Relaxed point defects in Sr3InP3 (Pnma)

Each is one defect in a periodic cell, named by the atoms that it adds and removes. Nearby atoms may have rearranged, and its site needn't be the most stable one. Unless it was free, the lattice is the bulk crystal's, which may come from another functional.

In in place of one Sr atom (In13P36Sr35, charge -1), loosely relaxed in r2SCAN+rVV10:
84
Lattice="12.819 0 0 0 12.9725 0 0 0 13.8248" pbc="T T T"
Sr 4.586 5.393 0.019
Sr 4.583 9.743 0.018
In 4.44 1.089 0.088
Sr 1.003 1.086 1.349
Sr 0.967 5.397 1.449
Sr 0.968 9.74 1.451
P 11.636 3.235 1.607
P 11.628 7.569 1.589
P 11.639 11.902 1.605
P 3.321 3.241 1.776
P 3.332 7.566 1.764
P 3.32 11.895 1.775
P 6.938 1.082 1.952
P 7.013 5.404 1.992
P 7.014 9.73 1.993
Sr 9.904 1.082 2.805
In 5.73 3.246 2.802
Sr 9.942 5.398 2.835
In 5.742 7.568 2.791
Sr 9.943 9.74 2.835
In 5.731 11.892 2.799
Sr 3.506 1.082 4.038
In 12.166 3.23 4.13
Sr 3.513 5.41 4.078
In 12.158 7.567 4.128
Sr 3.517 9.73 4.073
In 12.164 11.908 4.131
P 0.602 5.407 4.95
P 0.605 9.73 4.942
P 0.613 1.082 4.973
P 9.725 3.234 5.121
P 9.729 7.567 5.12
P 9.723 11.901 5.121
P 5.175 3.243 5.341
P 5.198 7.568 5.326
P 5.179 11.893 5.341
Sr 7.335 1.085 5.497
Sr 7.358 5.395 5.458
Sr 7.359 9.741 5.459
Sr 10.963 1.08 6.874
Sr 10.958 5.405 6.881
Sr 10.96 9.729 6.881
Sr 1.867 3.235 6.99
Sr 1.852 7.569 6.992
Sr 1.867 11.9 6.992
Sr 5.459 3.266 8.417
Sr 5.498 7.568 8.361
Sr 5.462 11.863 8.417
P 7.606 1.082 8.52
P 7.683 5.424 8.466
P 7.692 9.71 8.465
P 3.114 5.391 8.723
P 3.115 9.746 8.725
P 3.077 1.081 8.766
P 12.192 3.261 8.869
P 12.263 7.569 8.93
P 12.193 11.875 8.87
In 0.605 1.08 9.691
In 0.707 5.365 9.73
In 0.708 9.771 9.731
Sr 9.279 3.23 9.782
Sr 9.352 7.564 9.773
Sr 9.28 11.902 9.782
In 7.108 5.431 11.004
Sr 2.905 7.567 10.987
In 7.113 9.699 11.001
In 7.032 1.079 11.074
Sr 2.922 3.092 11.194
Sr 2.926 12.043 11.2
P 5.858 3.314 11.797
P 5.829 7.566 11.826
P 5.867 11.814 11.79
P 9.466 1.081 12.083
P 9.518 5.418 12.07
P 9.517 9.713 12.073
P 0.958 1.08 12.204
P 1.239 5.384 12.259
P 1.244 9.751 12.258
Sr 11.801 3.285 12.4
Sr 11.905 7.569 12.375
Sr 11.8 11.847 12.398
Sr 8.175 3.236 13.767
Sr 8.261 7.565 13.778
Sr 8.177 11.898 13.767
